Relaxed point defects in Ag4CdGe2S7 (Cc)

Each is one defect in a periodic cell, named by the atoms that it adds and removes. Nearby atoms may have rearranged, and its site needn't be the most stable one. Unless it was free, the lattice is the bulk crystal's, which may come from another functional.

One interstitial F atom (Ag24Cd6FGe12S42, charge -1), loosely relaxed in r2SCAN:
85
Lattice="-0.6049 0 10.5705 8.7838 -10.2517 -0.0124 8.7838 10.2517 -0.0124" pbc="T T T"
S 11.586 -5.782 0.306
S 2.885 -2.324 0.35
S 11.655 1.128 0.308
Ag 12.517 -1.253 0.616
Ag 3.885 2.187 0.742
Ag 12.517 5.55 0.695
S 6.827 5.536 0.994
S 6.768 -1.191 1.111
S 15.601 2.193 1.061
Cd 7.396 -5.629 1.627
S 10.609 -2.591 1.621
S 1.87 0.873 1.629
Cd 7.345 1.279 1.717
S 10.57 4.287 1.693
Cd 7.364 7.95 1.724
Ge 11.091 -4.68 2.128
Ge 11.086 2.2 2.128
Ge 2.318 -1.212 2.15
S 14.167 -0.862 2.512
S 5.424 -4.34 2.59
S 5.478 2.661 2.603
Ge 5.956 -2.202 2.915
Ge 14.744 1.227 2.87
Ge 6.109 4.925 3.026
S 9.367 -5.632 3.206
S 9.445 1.097 3.163
S 9.431 8.054 3.225
Ag 9.765 -8.184 3.589
F 6.546 6.779 3.599
S 12.769 -4.629 3.713
Ag 9.819 -1.461 3.654
S 4.099 -1.118 3.695
S 12.882 2.311 3.659
Ag 9.685 5.491 3.718
S 7.484 -8.85 4.504
S 7.477 -1.976 4.526
Ag 13.245 -2.134 4.577
Ag 4.619 1.346 4.589
S 7.596 4.412 4.643
Ag 4.6 -5.606 4.711
Ag 8.501 -4.196 5.164
Ag 8.435 9.396 5.222
Ag 8.576 2.208 5.282
S 2.532 2.303 5.603
S 11.351 5.753 5.623
S 11.289 -1.03 5.657
Ag 3.47 -2.129 5.946
Ag 12.355 1.282 5.917
Ag 12.282 -5.638 6.011
S 15.194 -2.148 6.335
S 6.491 -5.561 6.387
S 6.42 1.186 6.391
Cd 7.183 5.695 6.785
Cd 7.108 -8.012 6.903
S 10.317 -4.273 6.911
Cd 7.114 -1.205 6.961
S 1.51 -0.879 6.97
S 10.406 2.537 6.977
Ge 10.795 -2.195 7.437
Ge 1.996 1.215 7.417
Ge 10.788 4.652 7.425
S 5.108 -2.453 7.886
S 13.931 0.955 7.881
S 5.207 4.392 7.861
Ge 5.655 -4.584 8.205
Ge 14.455 -1.192 8.186
Ge 5.667 2.243 8.196
S 9.091 -8.039 8.487
S 9.1 -1.217 8.533
S 9.09 5.631 8.492
Ag 9.457 -5.479 8.885
Ag 9.457 1.349 8.922
S 12.574 -2.281 8.962
S 3.766 1.21 8.975
S 12.573 4.602 8.975
Ag 9.442 8.22 8.99
S 7.184 -4.798 9.802
S 7.166 1.951 9.808
S 7.14 8.835 9.842
Ag 4.269 -1.122 9.988
Ag 13.081 2.262 9.983
Ag 4.252 5.558 9.996
Ag 8.227 -9.479 10.446
Ag 8.197 4.189 10.445
Ag 8.117 -2.556 10.522

One interstitial F atom (Ag24Cd6FGe12S42, charge +1), loosely relaxed in r2SCAN:
85
Lattice="-0.6049 0 10.5705 8.7838 -10.2517 -0.0124 8.7838 10.2517 -0.0124" pbc="T T T"
Ag 8.688 -2.629 0.018
S 11.7 1.163 0.219
S 2.765 -2.374 0.268
S 11.638 -5.76 0.384
Ag 12.528 5.547 0.608
Ag 12.536 -1.187 0.687
Ag 3.713 2.161 0.894
S 6.7 -1.198 0.972
S 15.608 2.128 1.026
S 6.747 5.556 1.132
Cd 7.482 -5.724 1.589
S 10.616 -2.556 1.638
Cd 7.342 8.009 1.616
S 1.734 0.826 1.681
S 10.625 4.29 1.695
Cd 7.404 1.176 1.788
Ge 2.204 -1.279 2.072
Ge 11.159 2.191 2.061
Ge 11.088 -4.63 2.169
S 5.46 -4.458 2.496
S 14.193 -0.936 2.594
Ge 5.823 -2.298 2.675
S 5.417 2.455 2.707
Ge 14.795 1.188 2.869
Ge 5.933 4.602 2.969
S 9.535 1.112 3.144
S 9.323 8.002 3.185
S 9.396 -5.626 3.251
S 3.968 -1.366 3.581
S 12.924 2.271 3.626
S 12.855 -4.544 3.715
Ag 9.794 -1.544 3.714
Ag 9.7 5.47 3.678
Ag 9.929 -8.201 3.762
S 7.324 -2.113 4.386
S 7.54 -8.804 4.476
Ag 13.308 4.615 4.64
S 7.414 4.801 4.619
Ag 13.307 -2.152 4.721
Ag 4.676 0.857 4.715
Ag 8.9 2.838 4.851
S 7.043 -0.14 5.027
Ag 8.482 9.451 5.147
Ag 8.519 -4.339 5.255
S 2.826 2.253 5.634
S 11.323 5.785 5.604
S 11.266 -1.023 5.654
Ag 12.312 1.305 5.898
Ag 12.192 -5.558 5.972
Ag 3.483 -2.129 5.98
S 6.448 -5.521 6.317
S 15.257 -2.139 6.341
Cd 7.101 -7.96 6.849
S 1.536 -0.827 6.909
S 10.311 2.562 6.892
S 10.307 -4.215 6.996
Cd 7.082 5.705 7.003
F 6.113 1.544 7.122
Cd 7.188 -0.988 7.355
Ge 2.021 1.252 7.413
Ge 10.778 4.654 7.392
Ge 10.804 -2.132 7.475
S 5.163 -2.4 7.834
S 13.934 0.998 7.823
S 5.044 4.491 7.98
Ge 5.671 -4.553 8.163
Ge 14.467 -1.134 8.158
S 9.1 -7.979 8.41
S 9.097 5.61 8.519
Ge 5.484 2.428 8.555
S 9.215 -1.151 8.728
Ag 9.419 8.191 8.825
Ag 9.417 1.485 8.91
S 12.579 4.624 8.909
Ag 9.522 -5.465 8.974
S 12.59 -2.173 8.97
S 3.675 1.214 9.114
S 7.19 -4.823 9.761
S 7.171 8.854 9.794
Ag 4.151 -1.21 9.909
S 7.147 2.037 9.934
Ag 13.124 2.312 9.926
Ag 12.978 -4.451 10.082
Ag 8.22 -9.413 10.369
Ag 8.183 4.28 10.55
